Relaxed surfaces of BeO2Hg (P21)

Miller indices refer to the conventional cell with roughly a = 5.5 Å, b = 3.8 Å, c = 27.5 Å, beta = 87.7°. A slab's termination, or an adsorbate's site, needn't be the most stable one. Unless it was free, the lattice is the bulk crystal's, which may come from another functional.

A (001) slab (12 Be, 12 Hg and 24 O atoms), relaxed in r2SCAN+rVV10:
48
Lattice="3.7958 0 0 0 5.4511 0 0 0 40.681" pbc="T T F"
O 1.55 0.47 7.095
Hg 2.121 2.055 8.145
Hg 0.225 4.829 8.125
O 2.759 3.65 9.189
O 0.851 0.977 10.242
Hg 0.245 2.584 11.311
Hg 2.15 5.311 11.336
O 3.459 4.184 12.41
O 1.525 1.488 13.401
Hg 2.103 3.11 14.422
Hg 0.227 0.437 14.58
O 2.6 4.741 15.47
O 1.051 0.701 17.027
O 1.056 3.387 17.022
Be 1.894 4.764 16.983
Be 1.743 2.047 17.289
Be 0.044 0.66 18.305
O 2.917 2.042 18.337
Be 0.045 3.429 18.281
O 2.913 4.772 18.304
O 1.01 0.682 19.679
Be 1.954 2.042 19.712
O 1.012 3.406 19.663
Be 1.957 4.772 19.659
Be 0.059 0.679 21.022
O 2.91 2.045 21.018
Be 0.056 3.409 20.969
O 2.907 4.769 21.002
O 1.019 3.409 22.344
O 1.016 0.679 22.377
Be 1.943 2.022 22.4
Be 1.942 4.791 22.376
Be 3.641 3.404 23.392
Be 3.792 0.687 23.698
O 2.954 2.064 23.659
O 2.948 4.75 23.654
O 0.702 0.71 25.211
Hg 2.125 5.014 26.101
Hg 0.205 2.341 26.259
O 3.423 3.963 27.28
O 1.561 1.267 28.271
Hg 0.252 0.14 29.345
Hg 2.143 2.867 29.37
O 2.749 4.474 30.439
O 0.861 1.801 31.492
Hg 0.223 3.396 32.536
Hg 2.123 0.622 32.556
O 3.448 4.981 33.586

A (001) slab (24 Be, 24 Hg and 48 O atoms), relaxed in r2SCAN+rVV10 with the first 56 atoms held:
96
Lattice="3.7958 0 0 0 5.4511 0 0 0 68.2363" pbc="T T F"
O 1.01 0.682 19.679
Be 1.954 2.041 19.712
O 1.012 3.406 19.663
Be 1.957 4.772 19.659
Be 0.059 0.679 21.022
O 2.91 2.045 21.018
Be 0.057 3.41 20.969
O 2.908 4.769 21.002
O 1.019 3.41 22.344
O 1.016 0.679 22.377
Be 1.943 2.022 22.4
Be 1.942 4.792 22.376
Be 3.641 3.405 23.392
Be 3.792 0.688 23.699
O 2.954 2.065 23.659
O 2.949 4.751 23.654
O 0.702 0.712 25.212
Hg 2.127 5.018 26.101
Hg 0.207 2.345 26.259
O 3.428 3.968 27.28
O 1.572 1.277 28.268
Hg 0.251 0.155 29.341
Hg 2.141 2.885 29.365
O 2.732 4.499 30.435
O 0.819 1.802 31.449
Hg 2.138 0.687 32.528
Hg 0.24 3.413 32.532
O 3.457 5.025 33.611
O 1.559 2.333 34.625
Hg 0.241 1.22 35.708
Hg 2.138 3.945 35.704
O 2.717 0.105 36.787
O 0.834 2.859 37.801
Hg 2.149 1.752 38.895
Hg 0.243 4.473 38.872
O 3.47 0.63 39.968
O 1.53 3.39 40.957
Hg 2.105 5.013 41.977
Hg 0.229 2.34 42.135
O 2.6 1.195 43.025
Be 1.894 1.219 44.537
O 1.051 2.607 44.582
O 1.056 5.293 44.577
Be 1.743 3.953 44.845
Be 0.045 5.336 45.836
O 2.914 1.228 45.859
Be 0.044 2.567 45.86
O 2.917 3.949 45.892
Be 1.957 1.228 47.214
O 1.01 2.589 47.234
O 1.012 5.313 47.218
Be 1.954 3.948 47.267
Be 0.057 5.317 48.525
O 2.908 1.225 48.558
Be 0.059 2.586 48.577
O 2.91 3.952 48.574
O 1.55 0.47 7.095
Hg 2.121 2.055 8.145
Hg 0.225 4.829 8.125
O 2.759 3.65 9.189
O 0.851 0.977 10.242
Hg 0.245 2.584 11.311
Hg 2.15 5.311 11.336
O 3.459 4.184 12.41
O 1.525 1.488 13.401
Hg 2.103 3.11 14.422
Hg 0.227 0.437 14.58
O 2.6 4.741 15.47
O 1.051 0.701 17.027
O 1.056 3.387 17.022
Be 1.894 4.764 16.983
Be 1.743 2.047 17.289
Be 0.044 0.66 18.305
O 2.917 2.042 18.337
Be 0.045 3.429 18.281
O 2.913 4.772 18.304
Be 1.942 1.247 49.931
O 1.016 2.586 49.932
O 1.019 5.316 49.899
Be 1.943 3.929 49.955
Be 3.641 5.311 50.947
O 2.948 1.206 51.209
O 2.954 3.971 51.214
Be 3.792 2.594 51.254
O 0.702 2.617 52.767
Hg 2.125 1.47 53.656
Hg 0.205 4.248 53.815
O 3.423 0.419 54.835
O 1.561 3.174 55.826
Hg 0.252 2.047 56.901
Hg 2.143 4.774 56.925
O 2.749 0.93 57.994
O 0.861 3.708 59.048
Hg 2.123 2.529 60.112
Hg 0.223 5.303 60.091
O 3.448 1.437 61.141
